Relaxed structures from a DFT study of AlI2 adsorbed on Al/Rh-terminated RhAl(110)

They can include metastable forms and reference structures, such as a clean host or a free molecule. Learned potentials proposed many of the starting structures, and made any amorphous part.

A slab (Al33I2Rh32), relaxed in rev-vdW-DF2 with the first 32 atoms held:
67
Lattice="10.3569 0 0 -3.4523 9.7646 0 0 0 25" pbc="T T F"
Rh 0.863 1.221 6
Al 3.452 1.221 6
Rh 6.042 1.221 6
Al 8.631 1.221 6
Al 0 3.662 6
Rh 2.589 3.662 6
Al 5.178 3.662 6
Rh 7.768 3.662 6
Rh -0.863 6.103 6
Al 1.726 6.103 6
Rh 4.315 6.103 6
Al 6.905 6.103 6
Al -1.726 8.544 6
Rh 0.863 8.544 6
Al 3.452 8.544 6
Rh 6.042 8.544 6
Al 0 0 8.114
Rh 2.589 0 8.114
Al 5.178 0 8.114
Rh 7.768 0 8.114
Rh -0.863 2.441 8.114
Al 1.726 2.441 8.114
Rh 4.315 2.441 8.114
Al 6.905 2.441 8.114
Al -1.726 4.882 8.114
Rh 0.863 4.882 8.114
Al 3.452 4.882 8.114
Rh 6.042 4.882 8.114
Rh -2.589 7.324 8.114
Al 0 7.324 8.114
Rh 2.589 7.324 8.114
Al 5.179 7.324 8.114
Rh 0.882 1.212 10.189
Al 3.467 1.241 10.238
Rh 6.04 1.223 10.187
Al 8.63 1.223 10.243
Al 0.001 3.658 10.243
Rh 2.592 3.662 10.187
Rh 7.759 3.667 10.183
Rh -0.881 6.114 10.201
Al 1.729 6.103 10.243
Rh 4.323 6.096 10.183
Al 3.449 8.544 10.243
Rh 6.058 8.531 10.201
Rh 0.849 8.559 10.189
Al 5.176 3.658 10.257
Al 6.901 6.097 10.264
Al -1.736 8.53 10.263
Rh 9.487 2.448 12.243
Rh 0.862 4.876 12.244
Rh 2.598 7.319 12.244
Rh 4.31 9.762 12.244
Rh 2.589 0 12.308
Rh 4.308 2.431 12.265
Rh 6.035 4.874 12.263
Al 10.334 0.04 12.396
Al 6.902 2.428 12.44
Al -1.71 4.863 12.407
Al 3.441 4.875 12.44
Al 0.045 7.316 12.397
Al 5.155 7.332 12.407
Rh 7.762 7.316 12.351
Al 1.711 2.438 12.453
Al 1.727 9.749 12.453
Al -1.07 9.486 14.62
I -2.58 7.335 15.159
I 3.076 0.746 16.791

A slab (Al33I2Rh32), relaxed in rev-vdW-DF2 with the first 32 atoms held:
67
Lattice="10.3569 0 0 -3.4523 9.7646 0 0 0 25" pbc="T T F"
Rh 0.863 1.221 6
Al 3.452 1.221 6
Rh 6.042 1.221 6
Al 8.631 1.221 6
Al 0 3.662 6
Rh 2.589 3.662 6
Al 5.178 3.662 6
Rh 7.768 3.662 6
Rh -0.863 6.103 6
Al 1.726 6.103 6
Rh 4.315 6.103 6
Al 6.905 6.103 6
Al -1.726 8.544 6
Rh 0.863 8.544 6
Al 3.452 8.544 6
Rh 6.042 8.544 6
Al 0 0 8.114
Rh 2.589 0 8.114
Al 5.178 0 8.114
Rh 7.768 0 8.114
Rh -0.863 2.441 8.114
Al 1.726 2.441 8.114
Rh 4.315 2.441 8.114
Al 6.905 2.441 8.114
Al -1.726 4.882 8.114
Rh 0.863 4.882 8.114
Al 3.452 4.882 8.114
Rh 6.042 4.882 8.114
Rh -2.589 7.324 8.114
Al 0 7.324 8.114
Rh 2.589 7.324 8.114
Al 5.179 7.324 8.114
Rh 0.865 1.219 10.181
Rh 6.038 1.219 10.194
Al 8.632 1.234 10.248
Al 5.169 3.642 10.241
Al -0.013 3.656 10.248
Rh 2.582 3.656 10.18
Rh 7.744 3.679 10.197
Rh -0.863 6.107 10.194
Rh 4.317 6.102 10.189
Al 6.92 6.118 10.241
Rh 0.887 8.528 10.208
Rh 6.044 8.553 10.181
Al 3.45 1.217 10.256
Al 1.724 6.101 10.257
Al -1.723 8.548 10.256
Al 3.455 8.546 10.257
Rh 7.775 0.022 12.248
Rh 0.844 4.868 12.247
Rh 2.588 0.002 12.258
Rh 4.312 2.448 12.273
Rh 9.488 2.445 12.255
Al 3.435 4.86 12.327
Rh 6.033 4.888 12.295
Rh 2.572 7.335 12.327
Al 5.196 7.344 12.333
Rh 7.762 7.325 12.271
Al 5.164 0.019 12.435
Al -0.022 7.332 12.434
Al 0.009 0.024 12.453
Al 1.706 2.424 12.454
Al 6.916 2.458 12.468
Al 8.617 4.867 12.47
Al 5.508 5.209 14.549
I 3.234 6.846 14.96
I 6.226 4.666 16.876

A slab (Al33I2Rh32), relaxed in rev-vdW-DF2 with the first 32 atoms held:
67
Lattice="10.3569 0 0 -3.4523 9.7646 0 0 0 25" pbc="T T F"
Rh 0.863 1.221 6
Al 3.452 1.221 6
Rh 6.042 1.221 6
Al 8.631 1.221 6
Al 0 3.662 6
Rh 2.589 3.662 6
Al 5.178 3.662 6
Rh 7.768 3.662 6
Rh -0.863 6.103 6
Al 1.726 6.103 6
Rh 4.315 6.103 6
Al 6.905 6.103 6
Al -1.726 8.544 6
Rh 0.863 8.544 6
Al 3.452 8.544 6
Rh 6.042 8.544 6
Al 0 0 8.114
Rh 2.589 0 8.114
Al 5.178 0 8.114
Rh 7.768 0 8.114
Rh -0.863 2.441 8.114
Al 1.726 2.441 8.114
Rh 4.315 2.441 8.114
Al 6.905 2.441 8.114
Al -1.726 4.882 8.114
Rh 0.863 4.882 8.114
Al 3.452 4.882 8.114
Rh 6.042 4.882 8.114
Rh -2.589 7.324 8.114
Al 0 7.324 8.114
Rh 2.589 7.324 8.114
Al 5.179 7.324 8.114
Rh 0.853 1.22 10.194
Al 3.459 1.216 10.249
Rh 6.043 1.222 10.182
Al 0.006 3.658 10.245
Rh 2.586 3.671 10.194
Al 5.17 3.651 10.241
Rh 7.763 3.659 10.197
Rh -0.862 6.108 10.197
Rh 4.322 6.093 10.197
Al 6.897 6.108 10.248
Rh 0.863 8.542 10.182
Al 3.448 8.547 10.244
Rh 6.053 8.541 10.197
Al -1.719 8.555 10.241
Al 8.631 1.219 10.264
Al 1.728 6.104 10.264
Rh 7.755 0.01 12.254
Rh -0.801 2.442 12.302
Rh 4.337 2.447 12.257
Rh 0.883 4.823 12.302
Rh 6.055 4.9 12.313
Al 8.626 4.886 12.314
Rh 2.575 7.332 12.254
Rh 7.755 7.305 12.314
Rh -0.862 9.742 12.257
Al 5.174 0.003 12.437
Al 1.797 2.391 12.391
Al 6.912 2.453 12.44
Al -0.009 7.312 12.44
Al 5.128 7.359 12.378
Al 3.472 4.887 12.479
Al 6.907 9.745 12.479
Al 6.926 6.088 14.262
I -0.311 3.882 14.645
I 6.714 6.226 16.738

A slab (Al33I2Rh32), relaxed in rev-vdW-DF2 with the first 32 atoms held:
67
Lattice="10.3569 0 0 -3.4523 9.7646 0 0 0 25" pbc="T T F"
Rh 0.863 1.221 6
Al 3.452 1.221 6
Rh 6.042 1.221 6
Al 8.631 1.221 6
Al 0 3.662 6
Rh 2.589 3.662 6
Al 5.178 3.662 6
Rh 7.768 3.662 6
Rh -0.863 6.103 6
Al 1.726 6.103 6
Rh 4.315 6.103 6
Al 6.905 6.103 6
Al -1.726 8.544 6
Rh 0.863 8.544 6
Al 3.452 8.544 6
Rh 6.042 8.544 6
Al 0 0 8.114
Rh 2.589 0 8.114
Al 5.178 0 8.114
Rh 7.768 0 8.114
Rh -0.863 2.441 8.114
Al 1.726 2.441 8.114
Rh 4.315 2.441 8.114
Al 6.905 2.441 8.114
Al -1.726 4.882 8.114
Rh 0.863 4.882 8.114
Al 3.452 4.882 8.114
Rh 6.042 4.882 8.114
Rh -2.589 7.324 8.114
Al 0 7.324 8.114
Rh 2.589 7.324 8.114
Al 5.179 7.324 8.114
Rh 0.883 1.204 10.187
Al 3.464 1.238 10.238
Rh 6.036 1.229 10.186
Al 8.629 1.228 10.233
Al 0.008 3.65 10.236
Rh 2.597 3.66 10.187
Rh 7.751 3.679 10.191
Rh -0.89 6.112 10.218
Al 1.731 6.104 10.234
Rh 4.333 6.09 10.184
Al 3.438 8.547 10.238
Rh 6.059 8.527 10.213
Rh 0.84 8.557 10.188
Al 5.176 3.66 10.261
Al 6.907 6.108 10.254
Al -1.736 8.531 10.282
Rh 7.739 0.016 12.242
Rh 9.484 2.445 12.227
Rh 0.878 4.869 12.239
Rh 2.589 7.323 12.233
Rh 4.307 2.43 12.268
Rh 6.042 4.956 12.295
Rh -0.866 9.763 12.305
Al 10.297 0.054 12.385
Al 6.912 2.451 12.406
Al -1.657 4.83 12.425
Al 3.444 4.895 12.423
Al 0.059 7.291 12.384
Al 5.107 7.376 12.405
Al 1.706 2.428 12.472
Rh -2.596 7.354 12.457
Al 1.713 9.746 12.477
Al -1.588 8.792 14.314
I 7.024 5.749 14.716
I -1.588 8.82 16.801
